Relaxed point defects in MnMg2N2 (Ibca)

Each is one defect in a periodic cell, named by the atoms that it adds and removes. Nearby atoms may have rearranged, and its site needn't be the most stable one. Unless it was free, the lattice is the bulk crystal's, which may come from another functional.

One Mg vacancy (Mg31Mn16N32), relaxed in r2SCAN+rVV10:
79
Lattice="0 9.7851 0 9.8501 9.7851 0 0 19.5702 -9.9036" pbc="T T T"
N 4.943 31.812 -9.597
N 9.836 36.703 -9.566
Mg 3.442 30.445 -8.868
Mg 1.521 25.594 -8.828
Mg 8.351 28.256 -8.797
Mg 6.428 33.149 -8.801
Mn 5.964 26.072 -8.726
Mn 3.865 27.731 -8.728
Mn 8.815 30.975 -8.685
Mn 1.029 22.881 -8.562
Mg 1.164 18.491 -8.352
Mg 3.746 23.373 -8.407
Mg 8.684 25.545 -8.41
Mg 6.083 30.467 -8.397
N 2.398 21.971 -7.597
N 0.322 24.372 -7.57
N 4.602 19.586 -7.442
N 5.234 24.461 -7.434
N 2.451 26.894 -7.429
N 7.387 26.905 -7.441
N 9.534 29.375 -7.41
N 7.406 31.808 -7.429
Mg 6.061 28.247 -6.47
Mg 1.095 20.839 -6.421
Mg 8.847 23.32 -6.382
Mg 3.752 25.548 -6.449
Mn 3.82 21.219 -6.178
Mn 6.008 22.864 -6.158
Mn 1.063 16.015 -6.102
Mg 3.387 18.468 -6.066
Mg 8.269 20.617 -6.071
Mg 6.431 25.57 -6.057
Mn 8.812 27.69 -6.144
N 4.929 17.138 -5.296
N 9.607 21.872 -5.076
N 2.433 19.972 -4.963
N 7.415 24.1 -4.964
N 2.511 15.202 -4.876
N 7.364 19.177 -4.948
N 4.92 22.021 -4.659
N 0.012 17.094 -4.627
Mg 3.321 13.581 -3.976
Mg 1.505 18.453 -3.872
Mg 6.44 20.684 -3.882
Mg 8.345 25.57 -3.871
Mn 3.866 16.321 -3.777
Mn 5.975 17.956 -3.769
Mn 1.05 11.386 -3.726
Mn 8.84 22.845 -3.67
Mg 3.779 10.908 -3.462
Mg 6.057 13.603 -3.483
Mg 8.703 18.467 -3.452
Mg 1.163 15.783 -3.419
N 2.46 7.364 -2.458
N 0.317 9.773 -2.453
N 2.464 12.23 -2.478
N 9.511 14.587 -2.512
N 4.606 14.673 -2.493
N 7.4 17.122 -2.474
N 5.262 19.614 -2.469
N 7.475 22.062 -2.517
Mg 3.787 8.696 -1.526
Mg 1.186 13.567 -1.47
Mg 6.07 15.779 -1.531
Mg 8.729 20.664 -1.486
Mn 1.064 8.164 -1.17
Mn 5.998 11.409 -1.195
Mn 3.913 13.106 -1.232
Mn 8.776 16.308 -1.177
Mg 3.427 6.02 -1.111
Mg 6.445 8.684 -1.098
Mg 1.534 10.886 -1.089
Mg 8.362 13.573 -1.037
N 0.059 2.477 -0.25
N 4.939 7.354 -0.347
N 2.476 4.553 -0.015
N 2.466 9.405 -0.012
N 7.407 10.166 -0.003
N 7.379 15.042 -0.012
